Relaxed structures from a DFT study of the asymmetric 52.2° grain boundary (3 -4 0)/(2 -11 10) (Σ75) in CsCl-type IrAl

They can include metastable forms and reference structures, such as a clean host or a free molecule. Learned potentials proposed many of the starting structures, and made any amorphous part.

A form of the boundary (159 Al and 159 Ir atoms), relaxed in r2SCAN:
318
Lattice="8.9808 0 0.0006 -2.9936 14.968 0.0047 -1.772 -1.0694 32.7531" pbc="T T T"
Al 0 0 0
Al 2.993 -0.001 0
Al 5.987 0.001 0.001
Ir -1.494 12.878 0.26
Ir 1.496 12.881 0.263
Ir 4.493 12.884 0.263
Al -0.002 10.783 0.543
Al 5.991 10.785 0.545
Al 2.998 10.785 0.552
Ir -1.495 8.686 0.862
Ir 1.497 8.68 0.868
Ir 4.492 8.689 0.861
Al 0.002 6.572 1.217
Al 2.992 6.576 1.213
Al 5.982 6.58 1.216
Ir 1.495 4.46 1.526
Ir 4.49 4.465 1.526
Ir 7.481 4.464 1.539
Al -0.002 2.375 1.873
Al 2.995 2.374 1.869
Al 5.985 2.374 1.871
Ir 1.501 0.296 2.111
Ir 4.489 0.302 2.115
Ir 7.484 0.307 2.105
Al 0 13.183 2.371
Al 2.987 13.182 2.359
Al 6 13.184 2.367
Ir -1.488 11.077 2.616
Ir 1.489 11.067 2.613
Ir 4.5 11.066 2.61
Al 0.006 8.947 2.965
Al 2.983 8.949 2.973
Al 5.999 8.959 2.972
Ir 1.497 6.845 3.272
Ir -1.498 6.86 3.267
Ir 4.483 6.88 3.258
Al 0.011 4.757 3.647
Al 2.994 4.761 3.61
Al 5.967 4.772 3.63
Ir 1.502 2.658 3.949
Ir 4.492 2.656 3.972
Ir 7.47 2.667 3.968
Al -0.002 0.603 4.293
Al 3.022 0.609 4.34
Al 5.966 0.6 4.323
Ir 1.485 13.473 4.444
Ir 4.487 13.475 4.387
Ir -1.469 13.485 4.457
Al 2.989 11.33 4.642
Al -0.019 11.324 4.713
Al 6.037 11.35 4.699
Ir -1.484 9.244 5
Ir 1.498 9.214 4.988
Ir 4.492 9.241 4.99
Al -0.012 7.178 5.409
Al 5.984 7.17 5.42
Al 2.966 7.136 5.488
Ir 4.492 5.033 5.628
Ir 1.518 5.05 5.651
Ir 7.459 5.036 5.674
Al -0.04 2.958 6.155
Al 3.032 3.031 6.229
Al 5.99 2.957 6.28
Ir 1.5 0.905 6.381
Ir 7.466 0.858 6.403
Al -3.004 13.746 6.517
Al 3.001 13.685 6.526
Ir 4.489 0.873 6.571
Ir 1.532 11.51 6.629
Ir 4.478 11.641 6.583
Al -0.008 13.732 6.697
Ir -1.469 11.628 6.788
Al 6.056 9.441 7.076
Al 2.981 9.501 7.158
Ir 4.476 7.514 7.45
Ir -1.455 7.441 7.51
Ir 1.407 7.539 7.507
Al 0.044 5.346 7.587
Al 5.882 5.433 7.666
Al -0.031 9.695 7.765
Ir 1.45 3.21 8.195
Al 0.064 1.034 8.695
Al 3.026 11.722 8.68
Ir 4.491 13.881 8.66
Ir 5.546 11.011 8.822
Ir 2.543 0.289 8.94
Ir 0.462 12.356 8.856
Al -1.955 13.029 8.869
Al 1.968 14.501 8.887
Al 4.021 2.373 8.994
Ir 6.531 1.598 9.116
Al -0.899 3.613 9.495
Al 3.075 4.954 9.533
Ir 5.556 4.288 9.731
Ir 0.688 5.763 9.842
Al -1.84 6.378 9.829
Al 2.23 7.885 9.868
Ir 4.622 7.051 10.037
Ir -0.338 8.494 10.105
Al 6.16 9.103 10.126
Ir 3.579 9.961 10.465
Al 1.086 10.57 10.474
Ir -1.411 11.354 10.738
Al 5.046 12.173 10.819
Ir 2.549 12.796 10.861
Al 0.03 13.533 10.934
Al 7.036 -0.063 10.993
Ir -2.432 14.249 11.011
Al 2.046 1.422 11.108
Ir 4.53 0.619 11.19
Ir -0.417 1.974 11.412
Al 6.087 2.627 11.476
Ir 3.578 3.35 11.646
Al 1.145 4.02 11.563
Ir -1.345 4.751 11.82
Al 5.107 5.432 11.901
Ir 2.628 6.142 12.017
Al 0.137 6.854 12.053
Ir 6.612 7.531 12.199
Al 4.111 8.232 12.236
Ir 1.604 8.919 12.382
Al -0.878 9.609 12.425
Ir 5.604 10.326 12.634
Al 3.099 11.029 12.673
Ir 0.62 11.753 12.824
Al -1.898 12.461 12.876
Ir 4.57 13.18 13.021
Al 2.064 13.879 13.089
Ir 2.572 -0.394 13.203
Al 0.079 0.299 13.287
Ir 6.549 0.966 13.41
Al 4.078 1.688 13.482
Ir 1.581 2.369 13.588
Al -0.891 3.06 13.671
Ir 5.627 3.767 13.82
Al 3.106 4.461 13.865
Ir 0.616 5.153 13.993
Al -1.869 5.855 14.077
Ir 4.614 6.552 14.203
Al 2.114 7.239 14.259
Ir -0.383 7.949 14.382
Al 6.103 8.647 14.467
Ir 3.594 9.336 14.581
Al 1.114 10.037 14.656
Ir -1.368 10.747 14.788
Al 5.103 11.433 14.859
Ir 2.612 12.146 14.99
Al 0.111 12.848 15.066
Ir -2.391 13.543 15.177
Al 4.089 14.249 15.294
Ir 4.588 -0.025 15.399
Al 2.095 0.683 15.478
Ir -0.401 1.372 15.587
Al 6.09 2.072 15.69
Ir 3.592 2.769 15.78
Al 1.109 3.469 15.875
Ir -1.375 4.162 15.999
Al 5.104 4.861 16.086
Ir 2.612 5.56 16.183
Al 0.118 6.255 16.27
Ir -2.382 6.955 16.377
Al 4.097 7.644 16.488
Ir 1.603 8.339 16.575
Al -0.889 9.037 16.673
Ir 5.59 9.736 16.759
Al 3.106 10.43 16.883
Ir 0.623 11.13 16.978
Al -1.875 11.827 17.068
Ir 4.617 12.527 17.171
Al 2.121 13.216 17.281
Ir -0.372 13.924 17.359
Al 0.126 -0.35 17.464
Ir 6.606 0.355 17.581
Al 4.104 1.051 17.693
Ir 1.603 1.753 17.768
Al -0.888 2.465 17.899
Ir 5.583 3.151 17.97
Al 3.101 3.861 18.103
Ir 0.621 4.563 18.177
Al -1.888 5.252 18.292
Ir 4.598 5.949 18.377
Al 2.101 6.659 18.499
Ir -0.398 7.346 18.556
Al 6.084 8.044 18.681
Ir 3.599 8.746 18.765
Al 1.109 9.437 18.893
Ir -1.411 10.131 18.939
Al 5.106 10.838 19.087
Ir 2.635 11.53 19.17
Al 0.138 12.211 19.277
Ir -2.334 12.932 19.348
Al 4.137 13.6 19.471
Ir 1.643 14.292 19.555
Al 2.151 0.02 19.669
Ir -0.355 0.719 19.738
Al 6.113 1.437 19.882
Ir 3.596 2.146 19.935
Al 1.116 2.87 20.086
Ir -1.389 3.572 20.125
Al 5.093 4.289 20.333
Ir 2.611 4.979 20.376
Al 0.104 5.667 20.523
Ir -2.397 6.367 20.559
Al 4.079 7.045 20.705
Ir 1.587 7.757 20.741
Al -0.892 8.467 20.857
Ir 5.56 9.148 20.938
Ir 0.637 10.549 21.112
Al 3.07 9.879 21.196
Al -1.872 11.271 21.282
Ir 4.632 11.924 21.347
Ir -0.315 13.28 21.568
Ir 6.647 -0.35 21.747
Al 2.169 12.476 21.65
Al 4.185 0.366 21.824
Al -2.821 13.962 21.765
Ir 1.666 1.102 21.898
Al -0.83 1.726 21.94
Ir 5.626 2.545 22.021
Al 3.13 3.328 22.284
Ir 0.637 3.937 22.294
Al -1.945 4.796 22.632
Ir 4.554 5.404 22.653
Ir -0.407 6.848 22.721
Al 1.985 6.014 22.89
Al 6.055 7.521 22.929
Ir 3.527 8.136 22.917
Ir -1.34 9.611 23.027
Al 1.141 8.945 23.225
Al 5.114 10.286 23.264
Ir -2.316 12.3 23.642
Al 0.195 11.526 23.764
Ir 1.673 13.61 23.818
Al 2.247 -0.602 23.871
Al 6.17 0.87 23.889
Ir 3.754 1.543 23.902
Ir -1.331 2.888 23.937
Ir -0.276 0.017 24.099
Al 1.189 2.177 24.078
Al 4.151 12.865 24.063
Ir 2.765 10.689 24.564
Al 4.247 4.203 24.993
Al -1.667 8.465 25.093
Ir 5.67 6.457 25.248
Al 4.172 8.553 25.171
Ir -0.261 6.385 25.309
Ir 2.808 6.359 25.252
Al 1.234 4.398 25.6
Al -1.841 4.458 25.682
Ir 5.684 2.271 25.971
Al 4.223 0.166 26.061
Ir 2.683 2.389 26.13
Al 1.215 0.213 26.233
Al 7.22 0.152 26.241
Ir -0.263 2.258 26.175
Ir -0.274 13.026 26.187
Ir -3.251 13.041 26.356
Ir 2.716 12.993 26.377
Al -1.775 10.942 26.479
Al 1.183 10.868 26.529
Al 4.255 10.941 26.604
Ir 2.697 8.849 27.108
Ir -3.244 8.863 27.084
Ir -0.277 8.866 27.131
Al -1.769 6.729 27.339
Al 4.227 6.72 27.349
Al 1.249 6.762 27.27
Ir -0.277 4.658 27.768
Ir 2.717 4.685 27.77
Ir 5.7 4.654 27.758
Al 4.234 2.574 28.045
Al -1.821 2.549 28.06
Al 1.226 2.569 28.116
Ir 2.73 0.425 28.314
Ir 5.684 0.413 28.301
Ir -0.271 0.423 28.371
Al -1.75 13.298 28.435
Al 1.193 13.29 28.419
Al 4.217 13.296 28.466
Ir -3.255 11.231 28.791
Ir -0.277 11.243 28.787
Ir 2.713 11.241 28.809
Al -1.752 9.126 29.129
Al 1.221 9.138 29.148
Al 4.204 9.142 29.112
Ir -0.267 7.018 29.501
Ir 5.713 7.038 29.491
Ir 2.718 7.053 29.487
Al -1.784 4.94 29.786
Al 1.232 4.95 29.785
Al 4.209 4.951 29.794
Ir -0.285 2.833 30.148
Ir 2.726 2.831 30.145
Ir 5.703 2.822 30.142
Al -1.785 0.715 30.392
Al 1.228 0.716 30.399
Al 4.215 0.716 30.388
Ir -0.274 13.597 30.643
Ir 2.714 13.603 30.647
Ir -3.269 13.592 30.653
Al -1.77 11.525 30.887
Al 1.221 11.525 30.889
Al 4.217 11.523 30.885
Ir -3.266 9.435 31.22
Ir -0.275 9.433 31.232
Ir 2.72 9.439 31.232
Al -1.767 7.318 31.542
Al 1.223 7.322 31.546
Al 4.213 7.327 31.542
Ir -0.277 5.21 31.897
Ir 2.719 5.219 31.89
Ir 5.71 5.212 31.896
Al -1.776 3.113 32.213
Al 1.217 3.114 32.207
Al 4.217 3.116 32.215
Ir -0.277 1.015 32.496
Ir 2.719 1.018 32.495
Ir 5.71 1.02 32.499
